Relaxed point defects in CoGeTe (Pbca)

Each is one defect in a periodic cell, named by the atoms that it adds and removes. Nearby atoms may have rearranged, and its site needn't be the most stable one. Unless it was free, the lattice is the bulk crystal's, which may come from another functional.

One Te vacancy (Co32Ge32Te31, charge -1, atomic moments summing to 1 μB), relaxed in r2SCAN:
95
Lattice="0 -12.4158 0 0 -6.2079 11.1276 -12.337 -6.2079 0" pbc="T T T"
Ge -8.237 -16.915 0.748
Ge -7.185 -13.809 0.747
Ge -8.255 -10.715 0.745
Ge -7.183 -7.598 0.742
Ge -2.063 -4.503 0.737
Ge -2.07 -10.705 0.763
Ge -1.02 -7.617 0.815
Ge -1.007 -1.391 0.753
Co -12.335 -17.939 1.231
Co -9.249 -14.842 1.226
Co -6.177 -11.73 1.231
Co -9.26 -8.626 1.231
Co -6.169 -5.525 1.225
Co -3.082 -2.419 1.227
Co -3.095 -8.641 1.253
Co -0.011 -5.513 1.255
Te -5.436 -15.579 1.942
Te -11.605 -9.378 1.942
Te -5.442 -9.371 1.946
Te -11.599 -15.587 1.971
Te -9.995 -12.477 1.951
Te -3.817 -12.471 1.954
Te -9.985 -6.261 1.963
Te -3.814 -6.269 1.954
Te -8.528 -15.569 3.607
Te -2.358 -15.572 3.593
Te -6.911 -12.455 3.611
Te -0.726 -12.451 3.604
Te -8.526 -9.358 3.598
Te -2.343 -9.364 3.622
Te -0.74 -6.255 3.616
Te -6.898 -6.247 3.598
Co -12.331 -21.018 4.333
Co -9.247 -17.924 4.338
Co -12.321 -14.823 4.319
Co -6.165 -14.819 4.328
Co -9.259 -11.711 4.336
Co -3.079 -11.72 4.337
Co -6.159 -8.618 4.32
Co -3.087 -5.5 4.334
Ge -10.258 -19.995 4.796
Ge -5.16 -16.906 4.799
Ge -10.261 -13.819 4.805
Ge -4.093 -13.794 4.788
Ge -11.328 -10.699 4.806
Ge -5.153 -10.707 4.804
Ge -4.087 -7.6 4.796
Ge -11.347 -17.001 4.979
Ge -1.144 -14.256 6.233
Ge -8.222 -17.206 6.303
Ge -7.18 -14.117 6.318
Ge -1.972 -11.055 6.318
Ge -8.266 -11.005 6.334
Ge -7.148 -7.92 6.306
Ge -1.02 -7.893 6.304
Ge -2.086 -4.816 6.33
Co -9.171 -19.309 6.722
Co -6.165 -16.199 6.789
Co -0.006 -16.176 6.8
Co -9.254 -13.11 6.79
Co -3.051 -13.115 6.786
Co -6.17 -10.007 6.795
Co -0.043 -9.887 6.817
Co -3.094 -6.886 6.79
Te -10.009 -21.585 7.52
Te -5.438 -18.562 7.52
Te -10.01 -15.521 7.523
Te -3.825 -15.47 7.545
Te -11.596 -12.353 7.514
Te -5.42 -12.374 7.511
Te -3.799 -9.275 7.497
Te -8.561 -18.556 9.136
Te -2.272 -12.344 9.14
Te -2.352 -18.569 9.166
Te -6.906 -15.458 9.176
Te -0.737 -15.47 9.207
Te -8.518 -12.356 9.158
Te -0.721 -9.267 9.175
Te -6.892 -9.249 9.174
Co -9.234 -22.408 9.887
Co -6.175 -19.3 9.885
Co -9.26 -16.209 9.887
Co -3.087 -16.203 9.902
Co -12.329 -13.102 9.892
Co -6.15 -13.092 9.884
Co -3.073 -9.983 9.886
Co -0.012 -13.174 9.972
Ge -11.35 -17.299 10.312
Ge -11.307 -23.44 10.369
Ge -10.25 -20.335 10.362
Ge -5.161 -17.223 10.371
Ge -10.27 -14.137 10.367
Ge -4.06 -14.097 10.368
Ge -5.137 -11.021 10.363
Ge -4.098 -7.919 10.36

One interstitial Co atom (Co33Ge32Te32, charge +1), relaxed in r2SCAN:
97
Lattice="0 -12.4158 0 0 -6.2079 11.1276 -12.337 -6.2079 0" pbc="T T T"
Ge -1.957 -10.556 0.682
Ge -1.106 -7.556 0.736
Ge -8.192 -16.915 0.766
Ge -7.152 -13.811 0.767
Ge -8.229 -10.721 0.764
Ge -7.169 -7.609 0.76
Ge -2.072 -4.495 0.767
Ge -1.005 -1.375 0.766
Co -12.3 -17.87 1.223
Co -6.154 -11.732 1.238
Co -9.246 -8.642 1.234
Co -3.122 -8.599 1.243
Co -6.151 -5.527 1.24
Co -0.01 -5.532 1.239
Co -3.08 -2.412 1.239
Co -9.201 -14.855 1.278
Te -3.779 -12.451 1.939
Te -5.415 -15.576 1.957
Te -9.981 -12.487 1.967
Te -11.597 -9.372 1.951
Te -5.435 -9.377 1.959
Te -9.942 -6.276 1.964
Te -3.826 -6.257 1.974
Te -11.437 -15.656 2.215
Te -8.469 -15.579 3.647
Te -2.341 -15.575 3.606
Te -6.886 -12.462 3.611
Te -0.73 -12.46 3.596
Te -8.508 -9.372 3.607
Te -2.344 -9.359 3.598
Te -6.891 -6.263 3.616
Te -0.733 -6.258 3.611
Co -6.144 -14.823 4.336
Co -9.242 -11.726 4.339
Co -3.07 -11.71 4.326
Co -12.322 -8.621 4.324
Co -6.158 -8.621 4.335
Co -3.082 -5.517 4.337
Co -9.235 -17.942 4.358
Co -12.331 -14.81 4.368
Ge -10.243 -20.036 4.808
Ge -5.153 -16.919 4.804
Ge -10.237 -13.809 4.828
Ge -4.077 -13.794 4.776
Ge -11.314 -10.714 4.798
Ge -5.146 -10.706 4.803
Ge -4.083 -7.605 4.804
Ge -11.306 -16.961 4.882
Ge -8.235 -17.239 6.339
Ge -7.162 -14.121 6.325
Ge -1.008 -14.103 6.278
Ge -8.234 -11.02 6.329
Ge -2.075 -11.013 6.324
Ge -7.167 -7.923 6.326
Ge -1.017 -7.916 6.34
Ge -2.082 -4.814 6.315
Co -9.239 -19.328 6.801
Co -6.171 -16.215 6.791
Co -9.235 -13.109 6.803
Co -3.075 -13.104 6.778
Co -12.333 -10.02 6.784
Co -6.158 -10.008 6.797
Co 0 -10.006 6.81
Co -3.075 -6.902 6.799
Te -11.588 -18.589 7.532
Te -5.424 -18.582 7.518
Te -9.978 -15.469 7.528
Te -3.844 -15.464 7.484
Te -11.589 -12.369 7.511
Te -5.42 -12.367 7.514
Te -9.982 -9.267 7.524
Te -3.808 -9.259 7.527
Te -0.866 -15.39 9.016
Te -8.501 -18.563 9.166
Te -2.341 -18.553 9.176
Te -6.897 -15.463 9.175
Te -8.487 -12.378 9.158
Te -2.364 -12.352 9.17
Te -6.879 -9.254 9.174
Te -0.722 -9.266 9.185
Co -3.115 -16.178 9.849
Co -9.205 -22.442 9.892
Co -6.161 -19.31 9.894
Co -9.234 -16.223 9.896
Co -12.317 -13.129 9.895
Co -6.16 -13.097 9.894
Co -0.003 -13.135 9.896
Co -3.066 -9.989 9.899
Ge -11.148 -23.639 10.342
Ge -10.195 -20.345 10.383
Ge -11.314 -17.249 10.381
Ge -5.154 -17.231 10.37
Ge -10.242 -14.161 10.367
Ge -4.109 -14.115 10.368
Ge -5.14 -11.019 10.377
Ge -4.089 -7.911 10.378
Co -12.021 -21.678 11.08

One interstitial Co atom (Co33Ge32Te32, charge +3), loosely relaxed in r2SCAN:
97
Lattice="0 -12.4158 0 0 -6.2079 11.1276 -12.337 -6.2079 0" pbc="T T T"
Co -6.835 -15.613 0.108
Ge -7.179 -7.607 0.742
Ge -1.014 -7.609 0.74
Ge -8.406 -17.059 0.822
Ge -7.363 -13.534 0.783
Ge -8.244 -10.661 0.758
Ge -2.063 -10.718 0.753
Ge -2.053 -4.514 0.755
Ge -1.006 -1.402 0.758
Co -12.328 -17.946 1.241
Co -9.228 -14.878 1.221
Co -12.331 -11.747 1.226
Co -6.167 -11.687 1.233
Co -9.262 -8.624 1.234
Co -3.082 -8.642 1.229
Co -6.161 -5.523 1.235
Co -3.068 -2.443 1.25
Te -11.604 -9.391 1.948
Te -5.428 -9.359 1.947
Te -5.326 -15.662 2.032
Te -11.604 -15.584 1.956
Te -9.995 -12.469 1.968
Te -3.813 -12.486 1.955
Te -10.042 -6.342 2.008
Te -3.792 -6.283 1.955
Te -8.527 -15.575 3.631
Te -2.327 -15.582 3.625
Te -6.897 -12.464 3.622
Te -0.742 -12.47 3.616
Te -8.52 -9.375 3.606
Te -2.342 -9.372 3.6
Te -0.732 -6.264 3.609
Te -6.905 -6.246 3.598
Co -9.257 -17.933 4.334
Co -12.329 -14.83 4.33
Co -6.161 -14.824 4.31
Co -9.251 -11.733 4.326
Co -3.079 -11.726 4.329
Co -12.329 -8.626 4.334
Co -6.158 -8.622 4.323
Co -3.08 -5.52 4.342
Ge -10.267 -20.031 4.814
Ge -11.33 -16.92 4.808
Ge -5.143 -16.933 4.831
Ge -10.269 -13.812 4.807
Ge -4.078 -13.818 4.804
Ge -11.329 -10.719 4.8
Ge -5.127 -10.711 4.79
Ge -4.078 -7.61 4.805
Ge -7.188 -7.854 6.236
Ge -8.247 -17.211 6.323
Ge -7.17 -14.123 6.319
Ge -1.002 -14.126 6.322
Ge -8.243 -11.038 6.302
Ge -2.059 -11.03 6.316
Ge -1.007 -7.918 6.324
Ge -2.066 -4.826 6.339
Co -9.254 -19.307 6.777
Co -12.334 -16.21 6.795
Co -6.16 -16.21 6.796
Co -9.246 -13.115 6.788
Co -3.071 -13.108 6.787
Co -12.331 -10.011 6.8
Co -6.156 -10.019 6.765
Co -3.081 -6.907 6.803
Te -11.603 -18.569 7.515
Te -5.416 -18.567 7.527
Te -9.985 -15.465 7.521
Te -3.802 -15.459 7.52
Te -11.597 -12.368 7.521
Te -5.418 -12.37 7.518
Te -9.988 -9.259 7.498
Te -3.798 -9.261 7.518
Te -6.964 -9.157 8.906
Te -2.347 -18.569 9.178
Te -8.543 -18.541 9.156
Te -6.886 -15.453 9.172
Te -0.718 -15.46 9.174
Te -8.508 -12.354 9.151
Te -2.335 -12.358 9.16
Te -0.721 -9.245 9.174
Co -9.2 -22.383 9.907
Co -6.185 -19.386 9.903
Co -12.331 -19.307 9.886
Co -9.241 -16.191 9.889
Co -3.063 -16.208 9.889
Co -12.326 -13.098 9.895
Co -6.147 -13.088 9.888
Co -3.055 -10.003 9.889
Ge -11.321 -23.435 10.368
Ge -10.273 -20.31 10.361
Ge -11.321 -17.22 10.363
Ge -5.141 -17.23 10.361
Ge -10.262 -14.12 10.362
Ge -4.082 -14.125 10.36
Ge -5.087 -11.035 10.421
Ge -4.1 -7.968 10.389

One interstitial Co atom (Co33Ge32Te32, charge -1), loosely relaxed in r2SCAN:
97
Lattice="0 -12.4158 0 0 -6.2079 11.1276 -12.337 -6.2079 0" pbc="T T T"
Ge -8.014 -16.775 0.663
Ge -1.064 -7.575 0.732
Ge -1.037 -1.42 0.741
Ge -7.145 -13.774 0.758
Ge -8.237 -10.715 0.755
Ge -2.083 -10.706 0.765
Ge -7.206 -7.57 0.756
Ge -2.076 -4.502 0.757
Co -10.208 -16.874 0.905
Co -9.189 -14.717 1.223
Co -6.158 -11.713 1.234
Co -9.257 -8.655 1.226
Co -3.108 -8.622 1.231
Co -6.122 -5.502 1.224
Co -0.014 -5.531 1.23
Co -3.09 -2.433 1.234
Co -0.113 -11.807 1.283
Te -5.452 -9.358 1.948
Te -5.406 -15.559 1.976
Te -11.681 -15.494 2.031
Te -9.982 -12.46 1.964
Te -3.824 -12.47 1.966
Te -11.624 -9.407 1.952
Te -3.816 -6.265 1.967
Te -10.082 -6.436 2.091
Te -8.502 -15.57 3.603
Te -2.349 -15.57 3.608
Te -6.904 -12.457 3.613
Te -0.754 -12.457 3.633
Te -8.528 -9.374 3.609
Te -2.371 -9.365 3.615
Te -0.74 -6.259 3.621
Te -6.921 -6.244 3.594
Co -6.157 -14.814 4.346
Co -0.006 -14.837 4.344
Co -9.257 -11.728 4.336
Co -3.098 -11.714 4.343
Co -6.177 -8.609 4.326
Co -3.093 -5.51 4.338
Co -9.253 -17.933 4.37
Co -0.005 -8.62 4.364
Ge -10.272 -20.03 4.831
Ge -11.33 -16.921 4.831
Ge -5.167 -16.913 4.808
Ge -10.247 -13.826 4.799
Ge -4.086 -13.803 4.806
Ge -11.331 -10.714 4.801
Ge -5.17 -10.701 4.799
Ge -4.105 -7.595 4.804
Ge -8.245 -17.23 6.34
Ge -7.176 -14.126 6.325
Ge -1.01 -14.131 6.326
Ge -8.246 -11.023 6.324
Ge -2.082 -11.024 6.327
Ge -7.177 -7.915 6.32
Ge -1.026 -7.926 6.33
Ge -2.087 -4.815 6.328
Co -9.249 -19.326 6.8
Co -6.174 -16.211 6.799
Co -9.244 -13.119 6.785
Co -3.076 -13.114 6.795
Co -6.17 -10.006 6.787
Co -0.01 -10.016 6.805
Co -3.09 -6.906 6.793
Co -0.008 -3.807 6.789
Te -11.597 -18.587 7.527
Te -5.432 -18.573 7.514
Te -9.985 -15.472 7.526
Te -3.821 -15.467 7.523
Te -11.6 -12.382 7.487
Te -5.427 -12.366 7.518
Te -9.985 -9.266 7.513
Te -3.817 -9.26 7.521
Te -8.51 -18.562 9.167
Te -2.351 -18.57 9.162
Te -6.903 -15.455 9.181
Te -0.743 -15.457 9.167
Te -8.522 -12.359 9.153
Te -2.35 -12.361 9.166
Te -0.729 -9.278 9.169
Te -6.872 -9.241 9.159
Co -9.202 -22.381 9.824
Co -12.33 -19.322 9.897
Co -6.145 -19.3 9.89
Co -9.246 -16.203 9.895
Co -3.083 -16.2 9.894
Co -6.165 -13.094 9.892
Co -3.069 -9.997 9.889
Co -0.02 -6.934 9.857
Ge -11.403 -23.505 10.27
Ge -10.256 -20.33 10.375
Ge -11.317 -17.238 10.375
Ge -5.149 -17.219 10.373
Ge -10.272 -14.128 10.37
Ge -4.102 -14.125 10.368
Ge -5.125 -11.026 10.352
Ge -4.085 -7.916 10.372

One interstitial Co atom (Co33Ge32Te32, charge +2, atomic moments summing to 1.1 μB), loosely relaxed in r2SCAN:
97
Lattice="0 -12.4158 0 0 -6.2079 11.1276 -12.337 -6.2079 0" pbc="T T T"
Ge -2.013 -10.625 0.717
Ge -1.071 -7.578 0.73
Ge -8.209 -16.924 0.767
Ge -7.169 -13.813 0.765
Ge -8.231 -10.721 0.767
Ge -7.171 -7.613 0.763
Ge -2.074 -4.501 0.769
Ge -1.012 -1.391 0.767
Co -12.303 -17.872 1.22
Co -9.262 -14.858 1.241
Co -6.161 -11.736 1.237
Co -9.251 -8.645 1.236
Co -3.103 -8.617 1.237
Co -6.16 -5.526 1.24
Co -0.007 -5.531 1.241
Co -3.088 -2.417 1.237
Te -3.799 -12.469 1.949
Te -5.426 -15.581 1.953
Te -9.987 -12.48 1.975
Te -11.603 -9.375 1.957
Te -5.432 -9.379 1.955
Te -9.946 -6.287 1.967
Te -3.826 -6.268 1.969
Te -11.505 -15.664 2.229
Te -8.49 -15.572 3.631
Te -2.352 -15.577 3.607
Te -6.894 -12.465 3.61
Te -0.733 -12.466 3.598
Te -8.511 -9.371 3.606
Te -2.355 -9.361 3.607
Te -6.896 -6.266 3.613
Te -0.736 -6.252 3.612
Co -9.243 -17.936 4.35
Co -6.153 -14.826 4.328
Co -9.246 -11.722 4.345
Co -3.071 -11.717 4.327
Co -12.331 -8.622 4.331
Co -6.16 -8.624 4.332
Co -3.083 -5.518 4.337
Co -0.003 -8.597 4.376
Ge -10.245 -20.035 4.804
Ge -5.154 -16.921 4.802
Ge -10.245 -13.802 4.829
Ge -4.085 -13.8 4.787
Ge -11.32 -10.712 4.806
Ge -5.147 -10.709 4.803
Ge -4.093 -7.602 4.805
Ge -11.309 -16.965 4.892
Ge -8.229 -17.226 6.318
Ge -7.161 -14.121 6.324
Ge -1.011 -14.104 6.292
Ge -8.227 -11.023 6.327
Ge -2.076 -11.014 6.326
Ge -7.167 -7.922 6.32
Ge -1.028 -7.915 6.346
Ge -2.082 -4.812 6.319
Co -9.237 -19.319 6.79
Co -6.164 -16.216 6.79
Co -9.236 -13.11 6.806
Co -3.076 -13.105 6.785
Co -12.335 -10.016 6.804
Co -6.158 -10.009 6.796
Co 0 -10.003 6.812
Co -3.081 -6.901 6.798
Te -11.586 -18.585 7.533
Te -5.422 -18.584 7.517
Te -9.974 -15.471 7.526
Te -3.836 -15.462 7.497
Te -11.592 -12.371 7.507
Te -5.423 -12.368 7.519
Te -9.975 -9.263 7.506
Te -3.811 -9.258 7.529
Te -8.467 -18.518 9.129
Te -0.852 -15.383 9.062
Te -2.344 -18.56 9.174
Te -6.887 -15.451 9.174
Te -8.49 -12.372 9.159
Te -2.359 -12.346 9.173
Te -6.881 -9.253 9.174
Te -0.727 -9.271 9.186
Co -9.237 -22.405 9.897
Co -12.331 -19.32 9.896
Co -6.167 -19.307 9.894
Co -9.226 -16.216 9.896
Co -3.102 -16.184 9.869
Co -12.324 -13.146 9.895
Co -6.16 -13.092 9.9
Co -3.07 -9.988 9.901
Ge -11.129 -23.702 10.339
Ge -10.113 -20.241 10.326
Ge -11.31 -17.235 10.387
Ge -5.152 -17.229 10.372
Ge -10.246 -14.172 10.368
Ge -4.103 -14.113 10.371
Ge -5.14 -11.019 10.382
Ge -4.094 -7.911 10.376
Co -11.769 -21.653 11.035

One interstitial Ge atom (Co32Ge33Te32, charge +2), loosely relaxed in r2SCAN:
97
Lattice="0 -12.4158 0 0 -6.2079 11.1276 -12.337 -6.2079 0" pbc="T T T"
Ge -8.213 -16.89 0.718
Ge -7.131 -13.825 0.711
Ge -2.09 -10.756 0.729
Ge -8.174 -10.636 0.67
Ge -1.068 -7.829 0.722
Ge -7.142 -7.57 0.708
Ge -2.388 -4.475 0.696
Ge -1.063 -1.365 0.687
Ge -0.216 -5.48 0.861
Co -12.332 -17.946 1.201
Co -9.242 -14.827 1.212
Co -6.158 -11.717 1.183
Co -3.12 -8.687 1.188
Co -9.192 -8.559 1.163
Co -6.162 -5.501 1.19
Co -3.119 -2.394 1.2
Te -11.589 -15.586 1.944
Te -5.437 -15.576 1.93
Te -3.833 -12.483 1.932
Te -5.438 -9.382 1.924
Te -11.452 -9.13 1.919
Te -3.873 -6.31 1.941
Te -9.952 -6.222 1.923
Te -9.735 -12.489 1.97
Co -11.532 -11.269 2.883
Te -8.512 -15.591 3.589
Te -6.878 -12.467 3.58
Te -0.74 -12.486 3.582
Te -8.466 -9.353 3.559
Te -2.37 -9.441 3.575
Te -0.935 -6.535 3.648
Te -6.904 -6.256 3.57
Te -2.327 -3.203 3.57
Co -9.248 -17.952 4.299
Co -12.31 -14.937 4.313
Co -6.172 -14.83 4.295
Co -3.098 -11.758 4.308
Co -9.238 -11.718 4.314
Co -12.31 -8.645 4.286
Co -6.158 -8.616 4.302
Co -3.113 -5.526 4.354
Ge -10.223 -20.034 4.773
Ge -11.316 -16.975 4.796
Ge -5.174 -16.921 4.78
Ge -10.268 -13.837 4.787
Ge -4.084 -13.848 4.764
Ge -5.146 -10.699 4.778
Ge -4.106 -7.614 4.784
Ge -11.19 -10.619 4.986
Ge -8.23 -17.231 6.285
Ge -7.17 -14.114 6.286
Ge -1.024 -14.141 6.291
Ge -8.228 -11.018 6.305
Ge -2.078 -11.03 6.291
Ge -7.168 -7.907 6.285
Ge -1.001 -7.921 6.285
Ge -2.058 -4.825 6.301
Co -12.328 -22.41 6.817
Co -9.244 -19.318 6.769
Co -6.166 -16.208 6.76
Co -9.244 -13.097 6.756
Co -3.079 -13.125 6.754
Co -6.165 -10 6.758
Co 0 -10.027 6.766
Co -3.09 -6.907 6.772
Te -9.964 -15.453 7.441
Te -11.589 -18.565 7.49
Te -5.43 -18.57 7.483
Te -3.808 -15.473 7.49
Te -11.595 -12.381 7.502
Te -5.423 -12.368 7.47
Te -3.825 -9.256 7.456
Te -9.958 -9.24 7.526
Te -2.347 -18.554 9.131
Te -8.501 -18.548 9.128
Te -6.872 -15.429 9.114
Te -2.356 -12.353 9.119
Te -8.495 -12.325 9.124
Te -6.897 -9.229 9.13
Te -0.759 -9.215 9.107
Te -0.729 -15.463 9.167
Co -6.166 -19.293 9.849
Co -9.203 -16.16 9.793
Co -6.147 -13.081 9.842
Co -3.12 -9.968 9.81
Co -9.238 -22.382 9.876
Co -3.077 -16.205 9.862
Co -12.32 -13.09 9.86
Co -0.004 -13.091 9.9
Ge -11.265 -17.108 10.056
Ge -5.149 -17.219 10.325
Ge -10.213 -14.079 10.305
Ge -4.098 -14.125 10.328
Ge -5.18 -10.999 10.308
Ge -4.11 -7.884 10.317
Ge -11.302 -23.429 10.357
Ge -10.249 -20.303 10.358

One interstitial Ge atom (Co32Ge33Te32, charge +4), loosely relaxed in r2SCAN:
97
Lattice="0 -12.4158 0 0 -6.2079 11.1276 -12.337 -6.2079 0" pbc="T T T"
Ge -1.042 -1.43 0.748
Ge -8.248 -16.919 0.77
Ge -7.199 -13.823 0.78
Ge -8.252 -10.736 0.791
Ge -2.1 -10.728 0.775
Ge -7.199 -7.63 0.758
Ge -1.082 -7.596 0.782
Ge -2.096 -4.521 0.77
Co -0.028 -11.76 1.239
Co -6.192 -5.535 1.245
Co -3.114 -2.444 1.243
Co -9.268 -14.851 1.255
Co -6.188 -11.749 1.258
Co -9.273 -8.651 1.262
Co -3.122 -8.648 1.257
Co -0.028 -5.542 1.258
Te -11.616 -15.581 1.897
Te -5.456 -15.595 1.953
Te -10.004 -12.489 1.984
Te -3.85 -12.496 1.958
Te -11.629 -9.4 1.963
Te -5.459 -9.392 1.972
Te -10.006 -6.292 1.97
Te -3.84 -6.288 1.975
Te -8.537 -15.566 3.609
Te -2.386 -15.601 3.6
Te -0.831 -12.559 3.556
Te -6.918 -12.478 3.629
Te -8.533 -9.389 3.624
Te -2.389 -9.365 3.615
Te -6.879 -6.285 3.59
Te -0.76 -6.248 3.614
Co -9.278 -17.94 4.336
Co -6.179 -14.846 4.344
Co -3.109 -11.736 4.338
Co -0.05 -8.578 4.33
Co -3.087 -5.532 4.346
Co -0.029 -2.435 4.332
Co -9.263 -11.731 4.359
Co -6.193 -8.626 4.353
Ge -11.615 -16.894 4.472
Ge -10.287 -20.094 4.784
Ge -5.094 -16.876 4.796
Ge -10.284 -13.807 4.816
Ge -4.12 -13.817 4.807
Ge -11.344 -10.729 4.811
Ge -5.175 -10.723 4.814
Ge -4.106 -7.615 4.82
Ge -7.711 -17.577 6.128
Ge -10.154 -17.218 6.326
Ge -1.13 -14.234 6.275
Ge -7.184 -14.144 6.334
Ge -8.235 -11.028 6.339
Ge -2.102 -11.049 6.326
Ge -1.021 -7.91 6.335
Ge -2.082 -4.84 6.345
Ge -7.149 -7.963 6.366
Co -9.262 -19.304 6.811
Co -6.09 -16.217 6.819
Co -0.015 -16.218 6.804
Co -9.249 -13.09 6.809
Co -3.108 -13.137 6.8
Co -6.167 -10.024 6.822
Co -0.002 -10.038 6.8
Co -3.083 -6.924 6.815
Te -5.444 -12.391 7.536
Te -11.628 -12.334 7.532
Te -9.993 -9.277 7.54
Te -3.811 -9.285 7.535
Te -5.366 -18.62 7.603
Te -3.803 -15.482 7.562
Te -11.789 -18.735 7.654
Te -10.024 -15.214 7.775
Te -8.524 -18.563 9.209
Te -2.358 -18.573 9.199
Te -6.897 -15.471 9.187
Te -0.747 -15.478 9.218
Te -2.393 -12.368 9.201
Te -8.523 -12.34 9.199
Te -6.907 -9.256 9.207
Te -0.756 -9.269 9.202
Co -9.259 -22.407 9.908
Co -6.173 -19.316 9.917
Co -9.248 -16.211 9.941
Co -3.091 -16.21 9.918
Co -6.185 -13.113 9.908
Co -3.093 -10.009 9.902
Co -0.016 -6.902 9.913
Co -0.016 -13.12 9.958
Ge -11.333 -23.447 10.381
Ge -10.264 -20.329 10.4
Ge -11.329 -17.236 10.423
Ge -5.16 -17.234 10.409
Ge -4.13 -14.142 10.4
Ge -5.167 -11.038 10.382
Ge -4.107 -7.931 10.386
Ge -10.288 -14.089 10.47

One interstitial Ge atom (Co32Ge33Te32, charge +3, atomic moments summing to 1 μB), loosely relaxed in r2SCAN:
97
Lattice="0 -12.4158 0 0 -6.2079 11.1276 -12.337 -6.2079 0" pbc="T T T"
Ge -8.209 -16.899 0.714
Ge -7.125 -13.831 0.707
Ge -2.097 -10.759 0.729
Ge -8.175 -10.648 0.674
Ge -1.074 -7.858 0.723
Ge -7.149 -7.573 0.708
Ge -2.397 -4.467 0.697
Ge -1.089 -1.343 0.676
Ge -0.236 -5.495 0.883
Co -9.235 -14.841 1.21
Co -6.156 -11.722 1.185
Co 0 -11.737 1.202
Co -3.13 -8.691 1.191
Co -9.201 -8.571 1.165
Co -6.161 -5.508 1.189
Co -3.128 -2.388 1.199
Te -11.579 -15.6 1.944
Te -5.44 -15.58 1.927
Te -3.836 -12.48 1.936
Te -5.446 -9.386 1.922
Te -11.486 -9.085 1.905
Te -3.872 -6.31 1.932
Te -9.951 -6.226 1.922
Te -9.716 -12.524 1.978
Co -11.514 -11.25 2.878
Te -8.506 -15.598 3.588
Te -6.872 -12.468 3.582
Te -0.743 -12.48 3.585
Te -8.468 -9.352 3.558
Te -2.379 -9.438 3.58
Te -6.899 -6.257 3.571
Te -2.331 -3.193 3.564
Te -0.903 -6.516 3.666
Co -9.244 -17.951 4.299
Co -12.319 -14.925 4.313
Co -6.169 -14.83 4.293
Co -3.098 -11.754 4.31
Co -9.235 -11.719 4.315
Co -12.308 -8.644 4.284
Co -6.159 -8.618 4.298
Co -3.103 -5.528 4.324
Ge -10.219 -20.034 4.771
Ge -11.311 -16.974 4.798
Ge -5.168 -16.922 4.776
Ge -10.255 -13.847 4.792
Ge -4.086 -13.842 4.766
Ge -5.147 -10.699 4.783
Ge -4.106 -7.615 4.779
Ge -11.17 -10.612 4.997
Ge -8.225 -17.232 6.287
Ge -7.167 -14.112 6.286
Ge -1.035 -14.147 6.287
Ge -8.226 -11.017 6.308
Ge -2.079 -11.028 6.296
Ge -7.167 -7.907 6.284
Ge -0.998 -7.923 6.302
Ge -2.065 -4.82 6.298
Co -12.331 -22.408 6.814
Co -9.242 -19.32 6.769
Co -12.332 -16.23 6.772
Co -6.161 -16.208 6.755
Co -9.243 -13.097 6.756
Co -3.08 -13.123 6.754
Co -6.165 -9.998 6.76
Co -3.089 -6.904 6.759
Te -9.958 -15.45 7.447
Te -11.585 -18.574 7.486
Te -5.429 -18.568 7.478
Te -3.81 -15.471 7.489
Te -11.593 -12.379 7.503
Te -5.422 -12.365 7.472
Te -3.826 -9.255 7.455
Te -9.957 -9.237 7.531
Te -8.495 -18.55 9.128
Te -2.351 -18.546 9.124
Te -6.872 -15.435 9.114
Te -2.36 -12.351 9.122
Te -8.498 -12.325 9.124
Te -6.899 -9.228 9.13
Te -0.762 -9.211 9.12
Te -0.727 -15.462 9.168
Co -6.163 -19.293 9.847
Co -9.203 -16.161 9.808
Co -6.155 -13.084 9.842
Co -3.119 -9.966 9.81
Co -9.239 -22.384 9.876
Co -3.078 -16.199 9.862
Co -12.325 -13.087 9.857
Co -0.003 -13.081 9.921
Ge -11.254 -17.128 10.025
Ge -5.147 -17.22 10.325
Ge -10.217 -14.075 10.301
Ge -4.104 -14.123 10.326
Ge -5.183 -11 10.303
Ge -4.111 -7.882 10.313
Ge -11.303 -23.428 10.358
Ge -10.243 -20.302 10.363
